Relaxed structures from a DFT study of the etch step (*O)Si(CH3)3 + SF4(g) → (*O)SiF(CH3)2 + CH3(SF3)(g) (SF4 replacing CH3) on α-cristobalite SiO2(101) with 2.4 OSiMe3 and 2.4 OH per nm²

They can include metastable forms and reference structures, such as a clean host or a free molecule. Learned potentials proposed many of the starting structures, and made any amorphous part.

A slab (C12F4H48O64SSi36), relaxed in r2SCAN+rVV10 with the first 40 atoms held:
165
Lattice="12.8567 0 0 -2.0524 12.6918 0 0 0 27.5" pbc="T T F"
H 7.08 2.814 6
H 3.353 5.987 6
H -0.375 9.16 6
H 8.755 12.333 6
H 1.73 0.184 6.474
H 10.859 3.357 6.474
H 7.132 6.53 6.474
H 3.405 9.703 6.474
O 5.86 1.102 7.332
O 2.133 4.275 7.332
O 11.262 7.448 7.332
O 7.535 10.621 7.332
Si 6.589 2.542 7.355
Si 2.862 5.715 7.355
Si -0.866 8.888 7.355
Si 8.264 12.061 7.355
Si 2.254 0.295 7.843
O 9.267 0.518 7.773
Si 11.383 3.467 7.843
O 5.539 3.691 7.773
Si 7.656 6.64 7.843
O 1.812 6.864 7.773
Si 3.929 9.813 7.843
O 10.941 10.037 7.773
O 0 2.816 7.898
O 9.129 5.989 7.898
O 5.402 9.162 7.898
O 1.675 12.335 7.898
Si 5.232 0.017 8.345
O 2.383 1.84 8.29
Si 1.505 3.19 8.345
O 11.512 5.013 8.29
Si 10.634 6.363 8.345
O 7.785 8.186 8.29
Si 6.907 9.536 8.345
O 4.058 11.358 8.29
O 7.806 2.577 8.414
O 4.078 5.75 8.414
O 0.351 8.923 8.414
O 9.481 12.096 8.414
Si 9.104 1.724 8.834
Si 5.377 4.892 8.848
Si 1.648 8.068 8.84
O 10.411 2.671 8.865
O 6.682 5.845 8.866
O 2.957 9.015 8.866
Si 10.778 11.235 8.854
O -0.773 12.19 8.865
O 5.278 0.635 9.834
O 1.538 3.804 9.846
O 10.685 6.996 9.83
O 6.922 10.143 9.853
O 8.878 1.131 10.31
O 5.183 4.299 10.338
O 1.419 7.487 10.324
O 10.583 10.641 10.344
O 9.572 5.08 11.205
O 2.101 11.418 11.244
Si 4.821 0.198 11.316
O 0.469 1.891 11.27
Si 1.108 3.373 11.343
Si 10.231 6.555 11.313
O 5.838 8.243 11.282
Si 6.487 9.722 11.354
O 11.082 0.58 11.662
O 3.605 6.927 11.687
Si 9.59 1.176 11.754
O 7.354 3.77 11.774
Si 5.844 4.334 11.813
Si 2.112 7.528 11.779
O -0.121 10.098 11.798
Si -1.628 10.676 11.83
O 3.714 1.24 11.855
O 0.001 4.394 11.93
O 9.125 7.587 11.871
O 5.389 10.744 11.961
O 6.087 0.252 12.311
Si 12.544 0.893 12.281
O 9.684 2.689 12.328
O 2.376 3.43 12.341
Si 8.864 4.079 12.265
O 11.495 6.587 12.313
Si 5.072 7.233 12.289
Si 1.378 10.429 12.309
O 5.896 5.848 12.394
O 2.198 9.034 12.374
O 7.751 9.758 12.357
O -1.559 12.192 12.398
O 8.705 0.269 12.736
Si 3.612 2.515 12.844
O 4.962 3.405 12.79
O 1.241 6.609 12.769
O 10.332 9.76 12.811
Si -0.107 5.722 12.851
Si 8.992 8.857 12.871
Si 5.295 12.093 12.858
O 12.465 1.517 13.775
O 8.933 4.702 13.762
O 5.004 7.83 13.798
O 1.42 11.057 13.804
H 12.089 2.396 13.884
H 8.46 5.524 13.924
H 4.549 8.667 13.932
H 1.107 11.958 13.936
O 3.373 1.962 14.334
O -0.308 5.311 14.392
O 8.749 8.314 14.358
O 5.117 11.772 14.422
H 7.65 2.262 14.551
H -0.042 8.383 14.623
H 6 1.772 14.936
H 11.097 8.074 14.891
H 6.606 6.175 15.084
H 6.309 9.78 15.082
H 3.725 4.912 15.222
C 7.025 1.784 15.31
C -0.77 7.983 15.336
H 7.903 11.933 15.284
H 9.92 0.994 15.395
H 0.868 3.458 15.474
Si 7.643 0.064 15.698
H 5.15 4.004 15.72
C 9.509 0.078 15.826
Si -0.309 6.239 15.78
H 2.114 6.693 15.839
Si 7.993 8.106 15.821
Si 3.155 2.578 15.868
C 4.097 4.184 15.947
H 8.054 5.597 15.947
C 7.293 6.379 15.91
H 0.838 1.792 16.05
C 6.636 9.353 16.028
H 7.054 2.419 16.199
C 1.333 2.758 16.17
H -0.738 8.628 16.217
H 10.35 5.349 16.42
H 5.764 8.906 16.51
C 1.381 6.306 16.551
H 6.985 10.173 16.656
H 6.709 6.3 16.832
H 9.84 0.026 16.865
H 3.452 0.34 16.876
H 4.039 4.646 16.935
H 1.733 5.342 16.91
C 11.335 5.361 16.894
H 11.661 4.324 17.022
H 3.735 11.834 17.049
C 3.828 1.346 17.083
H 4.916 1.307 17.074
H 9.673 9.377 17.099
H 1.147 3.11 17.188
H 10.026 7.648 17.207
C 9.225 8.383 17.185
C 4.781 12.081 17.233
H 1.356 6.994 17.401
H 5.279 11.181 17.592
H 11.25 5.823 17.879
H 6.871 0.131 18.034
H 3.512 1.61 18.096
F 8.99 2.272 18.13
H 8.703 8.333 18.145
S 8.717 3.9 18.398
F 8.424 5.465 18.89
F 7.413 3.485 19.158
F 9.77 3.811 19.548

A slab (C12F4H48O64SSi36), relaxed in r2SCAN+rVV10 with the first 40 atoms held:
165
Lattice="12.8567 0 0 -2.0524 12.6918 0 0 0 27.5" pbc="T T F"
H 7.08 2.814 6
H 3.353 5.987 6
H -0.375 9.16 6
H 8.755 12.333 6
H 1.73 0.184 6.474
H 10.859 3.357 6.474
H 7.132 6.53 6.474
H 3.405 9.703 6.474
O 5.86 1.102 7.332
O 2.133 4.275 7.332
O 11.262 7.448 7.332
O 7.535 10.621 7.332
Si 6.589 2.542 7.355
Si 2.862 5.715 7.355
Si -0.866 8.888 7.355
Si 8.264 12.061 7.355
Si 2.254 0.295 7.843
O 9.267 0.518 7.773
Si 11.383 3.467 7.843
O 5.539 3.691 7.773
Si 7.656 6.64 7.843
O 1.812 6.864 7.773
Si 3.929 9.813 7.843
O 10.941 10.037 7.773
O 0 2.816 7.898
O 9.129 5.989 7.898
O 5.402 9.162 7.898
O 1.675 12.335 7.898
Si 5.232 0.017 8.345
O 2.383 1.84 8.29
Si 1.505 3.19 8.345
O 11.512 5.013 8.29
Si 10.634 6.363 8.345
O 7.785 8.186 8.29
Si 6.907 9.536 8.345
O 4.058 11.358 8.29
O 7.806 2.577 8.414
O 4.078 5.75 8.414
O 0.351 8.923 8.414
O 9.481 12.096 8.414
Si 9.104 1.724 8.833
Si 5.377 4.891 8.848
Si 1.648 8.068 8.84
O 10.411 2.671 8.865
O 6.681 5.845 8.866
O 2.957 9.015 8.866
Si 10.778 11.235 8.855
O -0.774 12.19 8.865
O 5.279 0.633 9.835
O 1.534 3.802 9.847
O 10.682 7.002 9.828
O 6.92 10.146 9.851
O 8.878 1.128 10.308
O 5.185 4.294 10.335
O 1.426 7.485 10.325
O 10.586 10.639 10.345
O 9.597 5.068 11.195
O 2.125 11.406 11.248
Si 4.839 0.189 11.322
O 0.497 1.879 11.284
Si 1.126 3.365 11.349
Si 10.244 6.547 11.312
O 5.857 8.235 11.281
Si 6.499 9.717 11.352
O 11.098 0.582 11.638
Si 9.603 1.169 11.745
O 7.371 3.767 11.75
O 3.62 6.927 11.679
Si 5.859 4.324 11.804
Si 2.125 7.522 11.777
O -0.11 10.099 11.788
Si -1.621 10.666 11.829
O 3.729 1.22 11.876
O 9.133 7.563 11.893
O 0.017 4.375 11.956
O 5.401 10.731 11.972
O 6.112 0.246 12.307
Si 12.552 0.883 12.281
O 9.693 2.679 12.326
O 2.407 3.428 12.33
Si 8.878 4.071 12.251
O 11.518 6.581 12.298
Si 5.088 7.224 12.285
O 7.773 9.757 12.338
Si 1.388 10.422 12.308
O 5.907 5.836 12.39
O 2.203 9.025 12.378
O -1.559 12.179 12.407
O 8.731 0.253 12.731
Si 3.634 2.508 12.848
O 4.991 3.386 12.784
O 1.262 6.594 12.765
O 10.348 9.739 12.807
Si -0.091 5.717 12.855
Si 8.999 8.85 12.872
Si 5.317 12.086 12.861
O 8.94 4.701 13.746
O 12.449 1.502 13.776
O 5.024 7.813 13.796
O 1.423 11.052 13.802
H 12.074 2.382 13.882
H 8.47 5.527 13.899
H 4.617 8.674 13.932
H 1.095 11.948 13.933
O 3.39 1.98 14.345
O -0.304 5.335 14.402
O 8.73 8.332 14.363
O 5.141 11.766 14.425
H 7.745 2.245 14.616
H -0.031 8.409 14.577
H 11.112 8.108 14.872
H 6.068 1.811 14.955
H 6.67 6.121 15.145
H 9.972 0.622 15.202
H 3.736 4.961 15.153
H 6.351 9.852 15.187
C -0.75 8.023 15.306
C 7.085 1.78 15.352
H 0.879 3.503 15.453
Si 7.628 0.033 15.731
H 5.164 4.058 15.655
Si -0.289 6.285 15.774
H 2.135 6.735 15.806
Si 7.999 8.097 15.834
Si 3.172 2.64 15.861
C 4.114 4.248 15.891
H 8.167 5.58 15.94
C 7.385 6.34 15.944
H 7.841 11.693 15.887
C 9.478 0.007 15.958
H 0.862 1.841 16.037
C 6.55 9.238 16.063
C 1.347 2.813 16.155
H -0.706 8.684 16.175
H 7.119 2.4 16.252
H 5.642 8.674 16.285
H 10.374 5.414 16.444
C 1.408 6.359 16.529
H 9.743 0.413 16.937
H 4.07 4.733 16.868
H 1.761 5.4 16.9
C 11.36 5.436 16.915
H 6.838 6.242 16.887
H 6.743 9.909 16.901
H 3.454 0.446 16.962
H 3.62 11.887 16.981
H 4.938 1.394 17.085
C 3.852 1.452 17.115
H 11.68 4.402 17.073
H 9.603 9.486 17.089
H 1.15 3.167 17.171
H 10.091 7.792 17.167
C 9.234 8.461 17.175
C 4.676 12.036 17.207
H 1.391 7.06 17.369
H 5.085 11.075 17.515
H 11.281 5.93 17.886
H 6.801 0.027 18.058
H 3.563 1.768 18.121
F 9.114 2.556 18.137
H 8.741 8.361 18.146
S 8.758 4.144 18.513
F 8.389 5.661 19.106
F 7.492 3.613 19.266
F 9.832 4.043 19.643

A slab (C12F4H48O64SSi36), relaxed in r2SCAN+rVV10 with the first 40 atoms held:
165
Lattice="12.8567 0 0 -2.0524 12.6918 0 0 0 27.5" pbc="T T F"
H 7.08 2.814 6
H 3.353 5.987 6
H -0.375 9.16 6
H 8.755 12.333 6
H 1.73 0.184 6.474
H 10.859 3.357 6.474
H 7.132 6.53 6.474
H 3.405 9.703 6.474
O 5.86 1.102 7.332
O 2.133 4.275 7.332
O 11.262 7.448 7.332
O 7.535 10.621 7.332
Si 6.589 2.542 7.355
Si 2.862 5.715 7.355
Si -0.866 8.888 7.355
Si 8.264 12.061 7.355
Si 2.254 0.295 7.843
O 9.267 0.518 7.773
Si 11.383 3.467 7.843
O 5.539 3.691 7.773
Si 7.656 6.64 7.843
O 1.812 6.864 7.773
Si 3.929 9.813 7.843
O 10.941 10.037 7.773
O 0 2.816 7.898
O 9.129 5.989 7.898
O 5.402 9.162 7.898
O 1.675 12.335 7.898
Si 5.232 0.017 8.345
O 2.383 1.84 8.29
Si 1.505 3.19 8.345
O 11.512 5.013 8.29
Si 10.634 6.363 8.345
O 7.785 8.186 8.29
Si 6.907 9.536 8.345
O 4.058 11.358 8.29
O 7.806 2.577 8.414
O 4.078 5.75 8.414
O 0.351 8.923 8.414
O 9.481 12.096 8.414
Si 9.104 1.723 8.833
Si 5.377 4.892 8.848
Si 1.648 8.068 8.84
O 10.411 2.671 8.866
O 6.681 5.845 8.866
O 2.957 9.015 8.866
Si 10.778 11.235 8.854
O -0.774 12.19 8.865
O 5.282 0.633 9.836
O 1.527 3.802 9.848
O 10.685 6.999 9.828
O 6.924 10.146 9.851
O 8.879 1.127 10.309
O 5.184 4.298 10.337
O 1.422 7.484 10.323
O 10.587 10.638 10.344
O 9.606 5.065 11.207
O 2.125 11.404 11.24
Si 4.841 0.185 11.322
O 0.493 1.882 11.291
Si 10.25 6.546 11.314
O 5.867 8.227 11.276
Si 1.124 3.367 11.353
Si 6.504 9.711 11.351
O 11.097 0.58 11.643
Si 9.601 1.166 11.747
O 7.372 3.773 11.747
O 3.624 6.926 11.662
Si 5.859 4.325 11.806
Si 2.129 7.521 11.771
O -0.108 10.096 11.786
Si -1.617 10.667 11.827
O 3.731 1.215 11.877
O 9.138 7.565 11.886
O 0.019 4.376 11.97
O 5.402 10.72 11.973
O 6.112 0.234 12.312
Si 12.552 0.882 12.286
O 9.688 2.675 12.33
O 2.412 3.429 12.324
Si 8.877 4.071 12.259
O 11.527 6.588 12.296
Si 5.087 7.223 12.279
O 7.776 9.753 12.341
Si 1.392 10.42 12.304
O 5.901 5.834 12.401
O 2.209 9.024 12.372
O -1.555 12.179 12.404
O 8.731 0.245 12.731
Si 3.635 2.506 12.845
O 4.995 3.38 12.782
O 1.273 6.592 12.763
O 10.351 9.742 12.807
Si -0.086 5.724 12.861
Si 9.006 8.847 12.869
Si 5.319 12.075 12.862
O 12.449 1.49 13.785
O 8.932 4.69 13.757
O 5.002 7.83 13.784
O 1.431 11.05 13.797
H 12.064 2.365 13.899
H 8.465 5.515 13.923
H 4.619 8.707 13.888
H 1.094 11.942 13.932
O 3.383 1.983 14.343
O -0.301 5.364 14.413
O 8.742 8.317 14.356
O 5.15 11.745 14.426
H -0.001 8.44 14.511
H 7.682 2.201 14.567
H 6.008 1.79 14.938
H 11.147 8.159 14.85
H 9.949 0.415 15.177
H 3.752 4.979 15.168
C 7.028 1.763 15.325
H 6.751 6.105 15.292
C -0.707 8.075 15.264
H 6.496 9.971 15.251
H 0.896 3.559 15.433
H 5.182 4.049 15.622
Si 7.568 0.027 15.741
H 2.182 6.804 15.729
Si -0.252 6.344 15.765
Si 3.172 2.654 15.856
C 4.14 4.247 15.883
Si 8.055 8.126 15.853
H 8.296 5.619 16.027
H 5.646 8.651 16.025
C 6.57 9.23 16.046
C 9.406 0.051 16.052
H 0.846 1.908 16.051
C 1.352 2.871 16.147
C 7.497 6.361 16.051
H -0.636 8.756 16.117
H 7.077 2.412 16.204
H 7.76 11.767 16.319
C 1.468 6.449 16.477
H 10.435 5.501 16.595
H 9.623 0.735 16.879
H 4.131 4.706 16.874
H 1.83 5.508 16.89
H 3.553 11.807 16.94
H 3.405 0.46 16.973
C 11.454 5.541 16.983
H 6.999 6.258 17.021
H 9.664 9.617 16.99
H 6.623 9.764 16.995
H 4.909 1.377 17.087
C 3.824 1.459 17.117
C 9.304 8.597 17.148
H 1.167 3.25 17.155
H 11.776 4.513 17.163
H 10.168 7.935 17.168
C 4.594 12.015 17.193
H 1.429 7.191 17.279
H 5.037 11.079 17.53
H 11.436 6.06 17.944
F 3.377 8.978 17.89
H 6.655 0.017 18.038
H 3.544 1.791 18.121
H 8.83 8.56 18.133
S 4.195 7.57 18.218
F 5.02 6.221 18.772
F 5.246 8.436 18.991
F 3.152 7.302 19.353

A slab (C11FH45O64Si36), relaxed in r2SCAN+rVV10 with the first 40 atoms held:
157
Lattice="12.8567 0 0 -2.0524 12.6918 0 0 0 27.5" pbc="T T F"
H 7.08 2.814 6
H 3.353 5.987 6
H -0.375 9.16 6
H 8.755 12.333 6
H 1.73 0.184 6.474
H 10.859 3.357 6.474
H 7.132 6.53 6.474
H 3.405 9.703 6.474
O 5.86 1.102 7.332
O 2.133 4.275 7.332
O 11.262 7.448 7.332
O 7.535 10.621 7.332
Si 6.589 2.542 7.355
Si 2.862 5.715 7.355
Si -0.866 8.888 7.355
Si 8.264 12.061 7.355
Si 2.254 0.295 7.843
O 9.267 0.518 7.773
Si 11.383 3.467 7.843
O 5.539 3.691 7.773
Si 7.656 6.64 7.843
O 1.812 6.864 7.773
Si 3.929 9.813 7.843
O 10.941 10.037 7.773
O 0 2.816 7.898
O 9.129 5.989 7.898
O 5.402 9.162 7.898
O 1.675 12.335 7.898
Si 5.232 0.017 8.345
O 2.383 1.84 8.29
Si 1.505 3.19 8.345
O 11.512 5.013 8.29
Si 10.634 6.363 8.345
O 7.785 8.186 8.29
Si 6.907 9.536 8.345
O 4.058 11.358 8.29
O 7.806 2.577 8.414
O 4.078 5.75 8.414
O 0.351 8.923 8.414
O 9.481 12.096 8.414
Si 9.103 1.72 8.838
Si 1.649 8.071 8.837
O 10.408 2.673 8.866
Si 5.376 4.892 8.853
O 6.683 5.844 8.865
O 2.957 9.017 8.866
Si 10.777 11.237 8.851
O -0.773 12.189 8.865
O 5.324 0.621 9.837
O 10.676 6.965 9.847
O 6.936 10.167 9.832
O 1.511 3.799 9.85
O 8.887 1.108 10.31
O 1.418 7.5 10.323
O 10.562 10.661 10.345
O 5.163 4.331 10.352
O 1.905 11.558 11.227
Si 4.722 0.29 11.292
O 0.237 2.024 11.294
Si 0.98 3.459 11.338
O 9.384 5.209 11.308
Si 10.121 6.644 11.328
O 5.693 8.37 11.267
Si 6.393 9.827 11.311
O 3.671 1.457 11.65
Si 9.495 1.241 11.796
O -0.075 4.576 11.846
O 3.521 6.98 11.822
Si 2.045 7.625 11.801
O 9.068 7.79 11.753
Si -1.693 10.762 11.844
O 5.316 10.94 11.772
O 10.961 0.574 11.872
O 7.231 3.782 11.896
Si 5.753 4.428 11.857
O -0.213 10.121 11.878
O 9.636 2.785 12.247
Si 12.46 0.965 12.346
Si 8.744 4.134 12.337
Si 5.014 7.344 12.324
O 2.166 9.157 12.313
Si 1.293 10.521 12.313
O -1.578 12.297 12.344
O 5.879 0.278 12.422
O 2.197 3.468 12.402
O 5.848 5.963 12.372
O 11.319 6.651 12.415
O 7.612 9.873 12.368
O 8.492 0.464 12.787
Si 3.503 2.594 12.786
O 4.784 3.582 12.834
O 1.083 6.798 12.786
Si 8.889 8.994 12.816
O 10.203 9.931 12.841
Si 5.167 12.159 12.831
Si -0.21 5.834 12.856
O 5.022 7.993 13.815
O 1.381 11.137 13.81
O 12.503 1.55 13.86
O 8.68 4.673 13.855
H 4.629 8.866 13.92
H 1.163 12.066 13.943
H 12.234 2.46 14.015
O 3.317 1.836 14.188
H 9.414 5.11 14.301
O 8.616 8.42 14.289
O 5.068 11.586 14.332
O -0.33 5.356 14.395
H 8.126 12.389 14.715
H 2.526 6.016 14.935
H 0.498 8.545 14.942
H -1.222 8.161 15.021
H 6.872 5.957 15.123
H 7.994 10.666 15.071
C 7.752 11.663 15.44
H 7.885 1.64 15.518
F 9.785 6.493 15.53
C -0.263 8.022 15.524
Si 0.181 6.221 15.743
Si 8.601 7.589 15.681
Si 5.928 11.872 15.733
Si 3.4 2.005 15.836
H 5.633 3.065 15.806
H 1.296 3.284 15.849
H 4.367 4.285 15.795
C 2.039 6.089 15.911
C 7.041 6.654 15.945
H 2.701 12.622 15.948
H 6.176 7.314 16.004
C 4.657 3.323 16.222
C 7.664 0.921 16.313
H 1.012 1.604 16.282
C 1.692 2.446 16.427
H 2.432 6.985 16.4
H 8.304 11.815 16.372
H 1.033 12.307 16.414
C 3.902 0.337 16.499
H 2.342 5.23 16.51
H -0.321 8.517 16.498
H 6.634 1.076 16.635
H 5.49 9.596 16.59
H 9.949 9.3 16.823
H 7.105 6.079 16.873
C 5.293 10.611 16.947
C 9.082 8.69 17.082
H 4.214 10.71 17.086
H 8.316 1.161 17.157
C -0.628 5.449 17.229
H 11.149 5.592 17.233
H 4.776 3.459 17.3
H -0.424 4.376 17.263
H 8.263 9.363 17.343
H 1.679 2.725 17.483
H 4.179 0.396 17.555
H 5.769 10.719 17.925
H 9.327 8.101 17.968
H -0.22 5.889 18.143

A slab (C11FH45O64Si36), relaxed in r2SCAN+rVV10 with the first 40 atoms held:
157
Lattice="12.8567 0 0 -2.0524 12.6918 0 0 0 27.5" pbc="T T F"
H 7.08 2.814 6
H 3.353 5.987 6
H -0.375 9.16 6
H 8.755 12.333 6
H 1.73 0.184 6.474
H 10.859 3.357 6.474
H 7.132 6.53 6.474
H 3.405 9.703 6.474
O 5.86 1.102 7.332
O 2.133 4.275 7.332
O 11.262 7.448 7.332
O 7.535 10.621 7.332
Si 6.589 2.542 7.355
Si 2.862 5.715 7.355
Si -0.866 8.888 7.355
Si 8.264 12.061 7.355
Si 2.254 0.295 7.843
O 9.267 0.518 7.773
Si 11.383 3.467 7.843
O 5.539 3.691 7.773
Si 7.656 6.64 7.843
O 1.812 6.864 7.773
Si 3.929 9.813 7.843
O 10.941 10.037 7.773
O 0 2.816 7.898
O 9.129 5.989 7.898
O 5.402 9.162 7.898
O 1.675 12.335 7.898
Si 5.232 0.017 8.345
O 2.383 1.84 8.29
Si 1.505 3.19 8.345
O 11.512 5.013 8.29
Si 10.634 6.363 8.345
O 7.785 8.186 8.29
Si 6.907 9.536 8.345
O 4.058 11.358 8.29
O 7.806 2.577 8.414
O 4.078 5.75 8.414
O 0.351 8.923 8.414
O 9.481 12.096 8.414
Si 9.103 1.72 8.838
Si 1.65 8.071 8.838
O 10.408 2.673 8.866
Si 5.376 4.892 8.853
O 6.683 5.843 8.865
O 2.957 9.017 8.866
Si 10.776 11.238 8.851
O -0.773 12.189 8.865
O 5.326 0.622 9.836
O 1.509 3.801 9.85
O 10.675 6.963 9.848
O 6.94 10.168 9.831
O 8.887 1.108 10.31
O 1.419 7.501 10.324
O 10.56 10.661 10.344
O 5.16 4.332 10.352
O 1.912 11.551 11.222
Si 4.728 0.284 11.291
O 0.245 2.02 11.296
Si 0.986 3.457 11.34
O 9.4 5.2 11.317
Si 10.13 6.639 11.332
O 5.709 8.359 11.259
Si 6.401 9.82 11.308
O 3.675 1.447 11.656
Si 9.497 1.232 11.796
O 3.529 6.985 11.815
Si 2.052 7.625 11.801
O 9.072 7.779 11.765
Si -1.69 10.759 11.842
O 5.316 10.924 11.771
O 10.967 0.571 11.862
O 7.236 3.78 11.881
Si 5.757 4.423 11.855
O -0.07 4.568 11.86
O -0.21 10.12 11.871
Si 12.463 0.961 12.344
O 9.634 2.774 12.255
Si 8.746 4.126 12.338
Si 5.022 7.342 12.321
O 2.166 9.156 12.317
Si 1.295 10.519 12.31
O -1.574 12.293 12.346
O 5.888 0.27 12.418
O 2.208 3.467 12.397
O 5.849 5.956 12.377
O 11.333 6.653 12.413
O 7.618 9.87 12.366
O 8.501 0.444 12.785
Si 3.51 2.589 12.787
O 4.795 3.571 12.834
O 1.096 6.792 12.786
Si 8.894 8.99 12.82
O 10.209 9.925 12.84
Si 5.172 12.146 12.828
Si -0.2 5.833 12.862
O 5.034 7.997 13.809
O 1.376 11.142 13.804
O 12.499 1.544 13.859
O 8.667 4.662 13.856
H 4.677 8.886 13.91
H 1.135 12.066 13.935
H 12.232 2.455 14.013
O 3.315 1.837 14.19
H 9.394 5.098 14.312
O 8.618 8.429 14.297
O 5.072 11.569 14.328
O -0.321 5.365 14.404
H 8.131 12.388 14.746
H 0.471 8.563 14.937
H 6.82 6.009 15.048
H 2.535 6.273 15.005
H -1.247 8.171 14.997
H 7.99 10.661 15.079
H 7.862 1.628 15.488
F 9.78 6.479 15.507
C -0.296 8.041 15.515
C 7.747 11.653 15.457
Si 8.594 7.572 15.673
Si 5.92 11.865 15.735
Si 3.386 2.016 15.838
H 5.622 3.076 15.827
H 1.275 3.287 15.829
H 4.357 4.295 15.777
Si 0.161 6.245 15.753
C 7.034 6.632 15.918
C 2.014 6.143 15.957
H 2.672 12.624 15.956
H 6.181 7.293 16.072
C 4.639 3.339 16.224
C 7.651 0.92 16.294
H 0.999 1.611 16.283
C 1.675 2.458 16.418
H 2.333 5.199 16.398
H 8.288 11.793 16.397
H 1.007 12.329 16.442
C 3.884 0.351 16.513
H -0.369 8.545 16.482
H 6.623 1.075 16.62
H 2.349 6.945 16.622
H 5.446 9.597 16.583
H 7.129 5.978 16.789
H 9.931 9.27 16.848
C 5.278 10.612 16.952
H 8.306 1.176 17.13
C 9.07 8.647 17.096
H 4.204 10.733 17.113
C -0.653 5.471 17.235
H 11.12 5.58 17.219
H 4.742 3.492 17.302
H -0.418 4.405 17.288
H 8.245 9.306 17.375
H 1.659 2.75 17.471
H 4.173 0.417 17.565
H 5.775 10.701 17.921
H 9.322 8.039 17.967
H -0.274 5.935 18.15

A slab (C11FH45O64Si36), relaxed in r2SCAN+rVV10 with the first 40 atoms held:
157
Lattice="12.8567 0 0 -2.0524 12.6918 0 0 0 27.5" pbc="T T F"
H 7.08 2.814 6
H 3.353 5.987 6
H -0.375 9.16 6
H 8.755 12.333 6
H 1.73 0.184 6.474
H 10.859 3.357 6.474
H 7.132 6.53 6.474
H 3.405 9.703 6.474
O 5.86 1.102 7.332
O 2.133 4.275 7.332
O 11.262 7.448 7.332
O 7.535 10.621 7.332
Si 6.589 2.542 7.355
Si 2.862 5.715 7.355
Si -0.866 8.888 7.355
Si 8.264 12.061 7.355
Si 2.254 0.295 7.843
O 9.267 0.518 7.773
Si 11.383 3.467 7.843
O 5.539 3.691 7.773
Si 7.656 6.64 7.843
O 1.812 6.864 7.773
Si 3.929 9.813 7.843
O 10.941 10.037 7.773
O 0 2.816 7.898
O 9.129 5.989 7.898
O 5.402 9.162 7.898
O 1.675 12.335 7.898
Si 5.232 0.017 8.345
O 2.383 1.84 8.29
Si 1.505 3.19 8.345
O 11.512 5.013 8.29
Si 10.634 6.363 8.345
O 7.785 8.186 8.29
Si 6.907 9.536 8.345
O 4.058 11.358 8.29
O 7.806 2.577 8.414
O 4.078 5.75 8.414
O 0.351 8.923 8.414
O 9.481 12.096 8.414
Si 9.103 1.723 8.837
Si 5.375 4.891 8.849
Si 1.65 8.068 8.843
O 10.411 2.671 8.866
O 6.682 5.844 8.867
O 2.957 9.017 8.865
Si 10.777 11.236 8.853
O -0.773 12.19 8.866
O 5.289 0.629 9.839
O 1.522 3.805 9.848
O 10.678 6.986 9.833
O 6.945 10.153 9.839
O 8.868 1.141 10.318
O 5.165 4.305 10.339
O 1.438 7.493 10.332
O 10.573 10.651 10.345
O 2.011 11.481 11.245
Si 4.777 0.239 11.317
O 0.367 1.957 11.289
Si 1.051 3.421 11.346
O 9.487 5.138 11.256
Si 10.179 6.598 11.315
O 5.778 8.298 11.275
Si 6.443 9.77 11.321
O 11.019 0.586 11.734
Si 9.534 1.21 11.782
O 3.69 1.329 11.797
O 7.3 3.768 11.809
Si 5.802 4.367 11.823
O 3.577 6.957 11.787
Si 2.09 7.577 11.807
O 9.087 7.683 11.803
O -0.169 10.114 11.847
Si -1.663 10.72 11.839
O 5.344 10.837 11.822
O -0.035 4.484 11.902
Si 12.492 0.931 12.306
O 9.648 2.73 12.335
Si 8.802 4.107 12.303
O 11.421 6.642 12.34
Si 5.067 7.282 12.319
Si 1.336 10.476 12.325
O 5.997 0.262 12.374
O 2.301 3.461 12.368
O 5.891 5.89 12.37
O 2.174 9.095 12.36
O 7.675 9.82 12.364
O -1.579 12.245 12.378
O 8.61 0.341 12.765
Si 3.56 2.56 12.837
O 4.889 3.483 12.816
O 1.172 6.695 12.789
Si 8.934 8.925 12.826
O 10.261 9.841 12.825
Si 5.24 12.098 12.834
Si -0.161 5.787 12.855
O 12.439 1.529 13.812
O 8.849 4.709 13.812
O 5.09 7.858 13.831
O 1.391 11.11 13.817
H 12.064 2.404 13.947
H 1.108 12.021 13.942
H 8.378 5.532 13.973
H 4.952 8.789 14.031
O 3.331 1.951 14.307
O 8.677 8.324 14.3
O 5.115 11.583 14.349
O -0.364 5.363 14.395
H -0.08 8.482 14.611
H 7.677 2.014 14.909
H 11.071 8.14 14.896
H 5.989 1.532 15.081
H 9.91 0.119 15.208
H 6.559 6.277 15.217
C -0.789 8.06 15.328
C 6.975 1.469 15.547
H 0.911 3.515 15.488
H 3.85 4.783 15.482
H 2.112 6.713 15.703
Si 7.905 8.27 15.736
F 6.682 9.304 15.66
Si -0.319 6.315 15.769
Si 5.484 12.39 15.764
Si 3.117 2.446 15.883
H 5.212 3.754 15.923
H 0.739 1.85 16.042
C 7.209 6.587 16.037
C 4.164 3.967 16.139
C 7.321 12.412 16.071
C 1.312 2.769 16.176
H 7.986 5.834 16.187
H -0.755 8.696 16.217
H 7.712 11.42 16.291
H 6.932 1.995 16.505
H 10.338 5.485 16.499
C 1.408 6.362 16.461
H 3.137 0.114 16.69
H 1.755 5.396 16.825
H 9.526 9.789 16.8
H 9.596 0.368 16.924
C 11.335 5.522 16.946
H 6.594 6.602 16.94
H 3.525 11.352 16.858
H 4.714 0.86 16.958
C 3.641 1.04 16.982
C 9.029 8.858 17.079
C 4.58 11.48 17.109
H 1.151 3.125 17.198
H 4.097 4.332 17.168
H 11.634 4.493 17.161
H 5.017 10.487 17.233
H 1.448 7.07 17.294
H 9.802 8.117 17.29
H 11.27 6.059 17.895
H 3.36 1.25 18.018
H 8.467 9.032 17.999
H 4.641 12.001 18.067
